Relaxed structures from a DFT study of a vacancy of Zn next to a vacancy of Zn in ZnS (F-43m)

They can include metastable forms and reference structures, such as a clean host or a free molecule. Learned potentials proposed many of the starting structures, and made any amorphous part.

A periodic cell (S128Zn126, charge -3, net moment 1 μB), relaxed in r2SCAN:
254
Lattice="-10.7804 10.7804 10.7804 10.7804 -10.7804 10.7804 10.7804 10.7804 -10.7804" pbc="T T T"
Zn 10.77 8.088 -8.088
S 9.431 6.741 -6.735
S 9.424 12.125 -6.741
Zn 10.773 5.388 -5.385
Zn 8.056 8.101 -5.408
Zn 10.77 10.782 -5.394
Zn 8.064 13.473 -5.391
Zn 5.393 16.16 -5.386
S 6.715 12.114 -4.065
S 4.051 4.039 -4.039
S 9.441 4.045 -4.04
S 14.826 4.043 -4.042
S 6.737 6.738 -4.042
S 12.131 6.737 -4.04
S 9.428 9.43 -4.045
Zn 5.41 2.693 -2.694
Zn 16.145 2.673 -2.67
Zn 8.081 5.379 -2.699
Zn 13.469 5.371 -2.682
Zn 5.372 8.101 -2.724
Zn 10.773 8.08 -2.697
Zn 8.065 10.788 -2.715
Zn 5.389 13.473 -2.716
Zn 2.701 16.168 -2.699
Zn 10.733 2.643 -2.64
S 6.735 9.43 -1.352
S 4.038 12.125 -1.356
S 9.425 12.125 -1.354
S 6.733 14.82 -1.356
S 4.051 1.344 -1.343
S 9.517 1.318 -1.262
S 14.816 1.346 -1.341
S 1.352 4.04 -1.344
S 6.739 4.045 -1.339
S 12.133 4.035 -1.346
S 4.045 6.741 -1.349
S 9.434 6.733 -1.346
S 12.125 9.433 -1.347
Zn 5.431 0 0.005
Zn 21.551 -0.003 0.002
Zn 8.14 2.643 -0.047
Zn 2.704 2.69 0
Zn 18.842 2.682 0.013
Zn 5.394 5.388 -0.006
Zn 10.782 5.36 0.002
Zn 16.157 5.371 0.007
Zn 2.692 8.088 -0.01
Zn 8.083 8.08 -0.007
Zn 13.473 8.077 0.002
Zn 5.386 10.782 -0.01
Zn 2.694 13.471 -0.009
Zn 13.417 2.635 0.058
S 4.05 -1.347 1.348
S 9.483 -1.307 1.315
S 20.205 -1.347 1.348
S 1.347 1.344 1.348
S 12.127 1.271 1.348
S 17.503 1.35 1.342
S 14.821 4.035 1.343
S 1.347 6.74 1.348
S 12.127 6.735 1.348
S -1.348 9.433 1.348
S 4.042 9.433 1.347
S 9.433 9.433 1.346
S 1.347 12.125 1.348
S 6.736 12.128 1.343
S 4.038 14.82 1.343
S 1.347 17.52 1.348
S 14.771 -1.307 1.38
S 6.751 1.35 1.353
S 4.044 4.043 1.351
S 9.433 4.035 1.353
S 6.739 6.737 1.351
S -1.345 14.82 1.353
Zn 8.161 -0.057 2.644
Zn 10.838 2.635 2.637
Zn 5.416 -2.694 2.696
Zn 10.788 -2.578 2.688
Zn 2.704 -0.003 2.693
Zn 18.824 0 2.691
Zn 16.115 2.643 2.742
Zn -0.01 2.69 2.695
Zn 5.412 2.682 2.683
Zn -2.7 5.388 2.702
Zn 2.696 5.389 2.697
Zn 8.098 5.371 2.689
Zn 13.473 5.36 2.694
Zn 0.002 8.088 2.706
Zn 5.39 8.083 2.697
Zn 10.782 8.077 2.693
Zn -2.692 10.782 2.705
Zn 2.693 10.777 2.704
Zn 8.085 10.784 2.694
Zn 0 13.471 2.704
Zn 5.387 13.476 2.697
Zn 2.696 16.17 2.697
S 4.044 -4.042 4.042
S 14.823 -4.033 4.044
S 1.346 -1.347 4.042
S 6.737 -1.343 4.048
S 12.16 -1.307 3.992
S 17.496 -1.349 4.035
S 4.043 1.349 4.042
S 9.439 1.346 4.036
S 14.737 1.318 3.958
S 1.342 4.04 4.039
S 6.737 4.043 4.046
S 12.122 4.035 4.042
S -1.351 6.741 4.045
S 4.041 6.739 4.044
S 9.431 6.74 4.044
S 14.821 6.733 4.041
S -4.041 9.43 4.048
S 6.739 9.436 4.041
S 4.042 12.13 4.044
S 1.35 14.824 4.044
S 6.736 14.821 4.04
S 1.347 9.434 4.051
S -1.344 12.125 4.052
S -4.04 14.82 4.051
Zn 13.403 -2.638 5.315
Zn 10.832 -0.057 5.314
Zn 16.074 0.049 5.295
Zn 13.522 2.643 5.335
Zn 5.391 -5.393 5.394
Zn 10.777 -5.37 5.382
Zn 16.154 -5.37 5.375
Zn 2.696 -2.698 5.391
Zn 8.104 -2.696 5.371
Zn 5.402 -0.005 5.383
Zn 2.696 2.696 5.388
Zn 8.109 2.673 5.366
Zn -0.001 5.395 5.399
Zn 5.393 5.387 5.392
Zn 10.786 5.371 5.377
Zn -2.678 8.101 5.42
Zn 2.695 8.086 5.417
Zn 8.082 8.082 5.393
Zn -5.371 10.788 5.41
Zn 0.004 10.78 5.432
Zn 5.383 10.775 5.402
Zn -2.695 13.473 5.411
Zn 2.682 13.463 5.413
S 9.435 -6.74 6.739
S 6.739 -4.041 6.737
S 12.134 -4.049 6.74
S 4.04 -1.344 6.74
S 9.428 -1.343 6.738
S 14.815 -1.349 6.716
S 1.342 1.348 6.737
S 12.122 1.35 6.724
S 6.737 1.351 6.738
S -1.357 4.039 6.734
S 4.039 4.041 6.737
S 9.429 4.043 6.738
S 14.814 4.045 6.736
S -4.043 6.738 6.738
S 1.34 6.731 6.736
S 6.736 6.739 6.739
S 12.124 6.737 6.736
S -6.734 9.43 6.741
S 4.047 9.438 6.738
S 9.435 9.436 6.736
S 6.737 12.132 6.738
S -1.341 9.431 6.76
S -4.021 12.114 6.76
S 1.352 12.13 6.752
Zn 13.471 0 8.044
Zn 10.778 -8.085 8.088
Zn 8.081 -5.393 8.084
Zn 13.475 -5.386 8.077
Zn 5.392 -2.698 8.083
Zn 10.779 -2.694 8.059
Zn 2.693 0.003 8.086
Zn 8.092 -0.005 8.074
Zn -0.003 2.707 8.088
Zn 5.393 2.699 8.082
Zn 10.792 2.682 8.063
Zn -2.68 5.41 8.101
Zn 2.698 5.411 8.095
Zn 8.083 5.387 8.082
Zn -5.362 8.101 8.103
Zn 5.37 8.084 8.105
Zn 10.778 8.083 8.085
Zn -8.076 10.782 8.089
Zn 8.073 10.775 8.093
Zn 0.071 8.143 8.161
Zn 2.643 10.723 8.162
Zn -2.6 10.829 8.181
S 9.431 -9.431 9.434
S 6.737 -6.738 9.43
S 4.043 -4.041 9.432
S 9.434 -4.042 9.432
S 6.735 -1.344 9.435
S 12.127 -1.347 9.425
S 9.433 1.349 9.432
S 4.04 1.351 9.435
S 1.342 4.047 9.434
S 6.739 4.04 9.436
S 12.124 4.043 9.432
S -6.737 6.741 9.431
S -1.349 6.747 9.432
S 4.038 6.733 9.438
S 9.431 6.739 9.434
S -9.433 9.433 9.434
S -4.022 9.431 9.441
S 6.737 9.438 9.428
S 1.315 9.473 9.484
Zn 10.778 -5.391 10.779
Zn 8.084 -2.698 10.779
Zn -0.004 0.006 10.778
Zn 5.389 0.003 10.782
Zn 10.782 -0.003 10.772
Zn -2.693 2.707 10.778
Zn 2.693 2.715 10.782
Zn 8.087 2.696 10.779
Zn -5.382 5.395 10.781
Zn 0.012 5.441 10.793
Zn 5.381 5.41 10.777
Zn 10.778 5.389 10.779
Zn -8.076 8.088 10.783
Zn 8.059 8.086 10.78
Zn 2.687 8.203 10.788
Zn 5.313 10.723 10.832
Zn -2.62 8.143 10.852
S 9.431 -6.737 12.125
S 6.735 -4.043 12.125
S 4.042 -1.348 12.13
S 1.347 1.35 12.128
S 6.738 1.348 12.133
S -1.348 4.047 12.123
S 4.042 4.047 12.134
S -4.046 6.731 12.121
S 6.739 6.731 12.135
S 1.347 6.758 12.128
Zn 5.314 8.143 13.404
Zn 5.391 -2.7 13.483
Zn 2.698 0.006 13.479
Zn 0.001 2.715 13.474
Zn 5.387 2.707 13.478
Zn -2.687 5.41 13.479
Zn 2.682 5.441 13.463
Zn 8.076 5.395 13.476
S 6.735 -6.736 14.815
S 1.349 -1.348 14.823
S 4.049 1.345 14.83
S -1.346 1.351 14.821
S 1.352 4.047 14.823
S -1.344 6.733 14.819
Zn 2.701 -2.7 16.173
Zn 0.001 0.003 16.171
Zn -2.699 2.699 16.175
Zn 2.697 2.707 16.168
S 1.352 1.348 17.52
